Relaxed structures: F-43m ZnTe(110) on P-43m Cu3TaS4(110)

3 cells of ZnTe(110) on 2 of Cu3TaS4(110), with [1-1-2] along [1-10]; the film is strained by +3.4% and +3.4% in the plane and −2.0% along its normal. The learned potential PET-MAD placed the film on the substrate, for up to three pairs of terminations. DFT then relaxed up to 6 Å on each side of the interface, with the rest of the substrate held and the rest of the film rigid, and the same atoms of each slab alone.

The strained slab of F-43m ZnTe(110) alone (27 Te and 27 Zn atoms), relaxed in r2SCAN+rVV10:
54
Lattice="0 7.7047 0 -10.8961 0 0 0 0 30.24" pbc="T T F"
Te -5.524 1.655 6.567
Te -9.154 4.221 6.566
Te -1.89 6.793 6.567
Zn -3.021 1.344 7.255
Zn -6.651 3.911 7.256
Zn -10.282 6.478 7.257
Zn -6.38 0.441 8.747
Zn -10.011 3.008 8.746
Zn -2.747 5.579 8.746
Te -9.075 0.482 8.811
Te -1.809 3.052 8.808
Te -5.442 5.619 8.809
Te -5.448 1.75 10.896
Zn -2.748 1.714 10.926
Te -9.08 4.316 10.894
Zn -6.381 4.282 10.926
Zn -10.012 6.848 10.927
Te -1.815 6.886 10.896
Zn -6.37 0.439 13.011
Te -9.067 0.475 13.011
Zn -10.002 3.007 13.011
Te -1.803 3.044 13.011
Te -5.435 5.612 13.011
Zn -2.737 5.575 13.011
Zn -2.737 1.723 15.12
Te -5.435 1.76 15.12
Te -9.067 4.328 15.12
Zn -6.37 4.291 15.12
Zn -10.002 6.859 15.12
Te -1.803 6.896 15.12
Zn -6.37 0.439 17.229
Te -9.067 0.475 17.23
Zn -10.002 3.007 17.229
Te -1.803 3.044 17.23
Te -5.435 5.612 17.23
Zn -2.737 5.575 17.229
Zn -2.747 1.715 19.316
Te -5.446 1.751 19.346
Te -9.078 4.319 19.346
Zn -6.379 4.283 19.316
Zn -10.011 6.852 19.316
Te -1.814 6.887 19.346
Te -9.075 0.482 21.435
Te -1.811 3.051 21.435
Te -5.443 5.619 21.435
Zn -6.381 0.44 21.494
Zn -10.013 3.008 21.494
Zn -2.749 5.577 21.494
Zn -3.02 1.341 22.986
Zn -6.652 3.909 22.986
Zn -10.284 6.477 22.986
Te -5.525 1.65 23.674
Te -9.157 4.218 23.674
Te -1.893 6.786 23.674
